Relaxed structures: Fm-3m NdS(100) on R-3m RbLuSe2(11-20)

7 cells of NdS(100) on 2 of RbLuSe2(11-20), with [013] along [2-201]; the film is strained by +1.5% and −3.9% in the plane and +0.4% along its normal. The learned potential PET-MAD placed the film on the substrate, for up to three pairs of terminations. DFT then relaxed up to 6 Å on each side of the interface, with the rest of the substrate held and the rest of the film rigid, and the same atoms of each slab alone.

The interface (18 Lu, 35 Nd, 18 Rb, 35 S and 36 Se atoms), relaxed in r2SCAN+rVV10:
142
Lattice="-4.7469 7.8894 0 -9.4939 -7.8894 0 0 0 46.08" pbc="T T F"
Rb -7.119 -0.001 7.122
Rb -4.746 7.888 7.122
Se -6.926 -5.364 7.394
Se -9.693 -2.532 7.39
Se -4.552 2.526 7.394
Se -7.32 5.357 7.39
Lu -4.749 -3.943 7.96
Lu -2.376 3.947 7.96
Lu -8.308 -3.945 9.391
Rb -10.68 -0.003 9.409
Rb -3.559 -0.003 9.409
Lu -5.935 3.944 9.391
Se -10.607 -5.58 9.633
Se -6.009 -2.307 9.63
Se -8.233 2.31 9.633
Se -3.636 5.582 9.63
Se -7.113 -5.46 11.595
Se -9.502 -2.431 11.595
Se -4.739 2.43 11.595
Se -7.129 5.458 11.595
Lu -4.748 -3.944 11.688
Rb -7.119 -0.002 11.677
Lu -2.374 3.945 11.688
Rb -4.745 7.888 11.677
Se -10.681 -5.469 13.673
Lu -8.307 -3.945 13.673
Se -5.934 -2.42 13.673
Rb -10.681 0 13.673
Rb -3.56 0 13.673
Se -8.307 2.42 13.673
Lu -5.934 3.945 13.673
Se -3.56 5.47 13.673
Se -7.12 -5.47 15.729
Lu -4.747 -3.945 15.729
Se -9.494 -2.42 15.729
Rb -7.12 0 15.729
Rb 0 0 15.729
Se -4.747 2.42 15.729
Lu -2.373 3.945 15.729
Se -7.12 5.47 15.729
Se -10.681 -5.469 17.784
Lu -8.307 -3.945 17.784
Se -5.934 -2.42 17.784
Rb -10.681 0 17.784
Rb -3.56 0 17.784
Se -8.307 2.42 17.784
Lu -5.934 3.945 17.784
Se -3.56 5.47 17.784
Se -7.103 -5.451 19.839
Lu -4.739 -3.92 19.816
Se -9.506 -2.433 19.838
Rb -14.202 -0.037 19.828
Rb -7.154 0.042 19.828
Lu -2.377 3.925 19.816
Se -4.755 2.433 19.862
Se -7.106 5.46 19.861
Se -10.599 -5.575 21.866
Lu -8.302 -3.939 21.919
Se -6.003 -2.305 21.865
Se -8.344 2.464 21.928
Se -3.512 5.434 21.928
Rb -10.675 0.005 21.973
Rb -3.554 0.004 21.988
Lu -5.927 3.948 22
Lu -11.751 -4.091 23.789
Lu -4.848 -3.786 23.789
Se -7.032 -5.402 23.927
Se -9.568 -2.475 23.93
Se -4.603 2.455 23.943
Se -7.247 5.444 23.941
Rb -14.101 -0.148 23.985
Rb -7.249 0.157 23.986
Nd -8.291 -3.938 26.392
S -11.064 -4.539 26.524
S -5.517 -3.339 26.523
S -3.541 0.007 26.818
S -7.008 2.207 26.8
S -4.824 5.696 26.799
S -8.884 -1.074 26.898
S -12.439 1.087 26.898
Nd -4.308 2.815 26.927
Nd -7.525 5.087 26.926
Nd -11.569 -1.687 27.005
Nd -9.754 1.7 27.009
Nd -6.199 -0.564 27.176
Nd -0.883 0.578 27.177
Nd -11.003 -4.5 29.642
S -8.288 -3.937 29.632
Nd -5.573 -3.375 29.643
Nd -8.98 -1.083 29.743
Nd -3.541 0.008 29.728
Nd -12.343 1.099 29.743
Nd -6.926 2.247 29.713
Nd -4.903 5.657 29.712
S -11.681 -1.703 29.798
S -9.642 1.718 29.799
S -4.219 2.834 29.796
S -7.61 5.07 29.796
S -6.253 -0.571 29.875
S -0.828 0.585 29.875
S -11.001 -4.501 32.636
Nd -8.288 -3.938 32.636
S -5.576 -3.374 32.636
Nd -11.679 -1.684 32.636
S -8.966 -1.12 32.636
Nd -6.254 -0.557 32.636
S -3.541 0.007 32.636
Nd -0.829 0.57 32.636
S -12.357 1.134 32.636
Nd -9.644 1.698 32.636
S -6.932 2.261 32.636
Nd -4.219 2.825 32.636
Nd -7.61 5.079 32.636
S -4.897 5.642 32.636
Nd -11 -4.495 35.601
S -8.288 -3.932 35.581
Nd -5.575 -3.368 35.601
S -11.679 -1.678 35.581
Nd -8.966 -1.114 35.601
S -6.254 -0.551 35.581
Nd -3.541 0.013 35.601
S -0.829 0.576 35.581
Nd -12.356 1.14 35.601
S -9.645 1.704 35.581
Nd -6.931 2.267 35.601
S -4.219 2.83 35.581
S -7.61 5.085 35.581
Nd -4.897 5.648 35.601
Nd -8.289 -3.93 38.426
Nd -11.679 -1.676 38.426
Nd -6.254 -0.549 38.426
Nd -0.829 0.578 38.426
Nd -9.645 1.705 38.426
Nd -4.22 2.832 38.426
Nd -7.611 5.086 38.426
S -11.001 -4.494 38.705
S -5.576 -3.367 38.705
S -8.966 -1.113 38.705
S -3.541 0.014 38.705
S -12.357 1.142 38.705
S -6.932 2.268 38.705
S -4.898 5.65 38.705

The slab of R-3m RbLuSe2(11-20) alone (18 Lu, 18 Rb and 36 Se atoms), relaxed in r2SCAN+rVV10:
72
Lattice="-4.7469 7.8894 0 -9.4939 -7.8894 0 0 0 30.24" pbc="T T F"
Rb -7.119 -0.001 6.517
Rb -4.746 7.888 6.517
Se -6.926 -5.364 6.788
Se -9.693 -2.532 6.784
Se -4.552 2.526 6.788
Se -7.32 5.357 6.784
Lu -4.749 -3.943 7.355
Lu -2.376 3.947 7.355
Lu -8.308 -3.945 8.785
Rb -10.68 -0.003 8.803
Rb -3.559 -0.003 8.803
Lu -5.935 3.944 8.785
Se -10.607 -5.58 9.027
Se -6.009 -2.307 9.024
Se -8.233 2.31 9.027
Se -3.636 5.582 9.024
Se -7.113 -5.46 10.99
Se -9.502 -2.431 10.989
Se -4.739 2.43 10.99
Se -7.129 5.458 10.989
Lu -4.748 -3.944 11.082
Rb -7.119 -0.002 11.072
Lu -2.374 3.945 11.082
Rb -4.745 7.888 11.072
Se -10.681 -5.469 13.068
Lu -8.307 -3.945 13.068
Se -5.934 -2.42 13.068
Rb -10.681 0 13.068
Rb -3.56 0 13.068
Se -8.307 2.42 13.068
Lu -5.934 3.945 13.068
Se -3.56 5.47 13.068
Se -7.12 -5.47 15.123
Lu -4.747 -3.945 15.123
Se -9.494 -2.42 15.123
Rb -7.12 0 15.123
Rb 0 0 15.123
Se -4.747 2.42 15.123
Lu -2.373 3.945 15.123
Se -7.12 5.47 15.123
Se -10.681 -5.469 17.179
Lu -8.307 -3.945 17.179
Se -5.934 -2.42 17.179
Rb -10.681 0 17.179
Rb -3.56 0 17.179
Se -8.307 2.42 17.179
Lu -5.934 3.945 17.179
Se -3.56 5.47 17.179
Lu -4.746 -3.944 19.151
Rb -7.12 0.001 19.175
Rb 0 0.001 19.175
Lu -2.373 3.945 19.151
Se -7.116 -5.444 19.256
Se -9.497 -2.445 19.255
Se -4.742 2.446 19.256
Se -7.124 5.445 19.255
Se -10.61 -5.564 21.212
Se -6.001 -2.324 21.212
Se -8.237 2.326 21.212
Se -3.628 5.566 21.212
Lu -8.306 -3.944 21.45
Rb -10.678 0.001 21.431
Rb -3.557 0.001 21.431
Lu -5.932 3.946 21.45
Lu -11.866 -3.943 22.883
Lu -4.745 -3.943 22.883
Se -6.927 -5.352 23.44
Se -9.684 -2.534 23.44
Se -4.553 2.537 23.44
Se -7.311 5.356 23.44
Rb -14.235 -0.001 23.738
Rb -7.114 -0.001 23.738

The strained slab of Fm-3m NdS(100) alone (35 Nd and 35 S atoms), relaxed in r2SCAN+rVV10:
70
Lattice="-4.7469 7.8894 0 -9.4939 -7.8894 0 0 0 25.6" pbc="T T F"
S -10.995 -4.503 6.865
S -5.57 -3.377 6.865
S -8.961 -1.123 6.865
S -3.536 0.005 6.865
S -12.351 1.132 6.865
S -6.926 2.259 6.865
S -4.892 5.64 6.865
Nd -8.283 -3.94 7.231
Nd -11.673 -1.686 7.231
Nd -6.248 -0.559 7.231
Nd -0.823 0.568 7.232
Nd -9.639 1.695 7.231
Nd -4.214 2.822 7.231
Nd -7.605 5.077 7.231
Nd -10.994 -4.505 9.842
Nd -5.57 -3.377 9.842
Nd -8.96 -1.123 9.842
Nd -3.535 0.004 9.842
Nd -12.351 1.13 9.842
Nd -6.926 2.257 9.842
Nd -4.891 5.639 9.842
S -8.282 -3.941 9.989
S -11.672 -1.687 9.989
S -6.247 -0.56 9.99
S -0.823 0.567 9.99
S -9.638 1.694 9.989
S -4.213 2.821 9.989
S -7.604 5.075 9.989
S -10.994 -4.508 12.802
Nd -8.281 -3.945 12.802
S -5.569 -3.381 12.802
Nd -11.672 -1.69 12.802
S -8.959 -1.127 12.802
Nd -6.247 -0.563 12.802
S -3.534 0 12.802
Nd -0.822 0.564 12.802
S -12.35 1.127 12.802
Nd -9.637 1.691 12.802
S -6.925 2.254 12.802
Nd -4.212 2.818 12.802
Nd -7.603 5.072 12.802
S -4.891 5.635 12.802
S -8.281 -3.939 15.746
S -11.672 -1.684 15.746
S -6.247 -0.557 15.746
S -0.822 0.57 15.746
S -9.638 1.697 15.746
S -4.212 2.824 15.746
S -7.603 5.078 15.746
Nd -10.993 -4.502 15.767
Nd -5.568 -3.375 15.767
Nd -8.959 -1.121 15.767
Nd -3.534 0.006 15.767
Nd -12.35 1.133 15.767
Nd -6.924 2.26 15.767
Nd -4.89 5.642 15.767
Nd -8.282 -3.937 18.591
Nd -11.672 -1.683 18.591
Nd -6.247 -0.556 18.591
Nd -0.822 0.571 18.591
Nd -9.638 1.698 18.591
Nd -4.213 2.825 18.591
Nd -7.604 5.079 18.591
S -10.994 -4.501 18.87
S -5.569 -3.373 18.87
S -8.959 -1.119 18.87
S -3.534 0.008 18.87
S -12.35 1.135 18.87
S -6.925 2.262 18.87
S -4.891 5.643 18.87
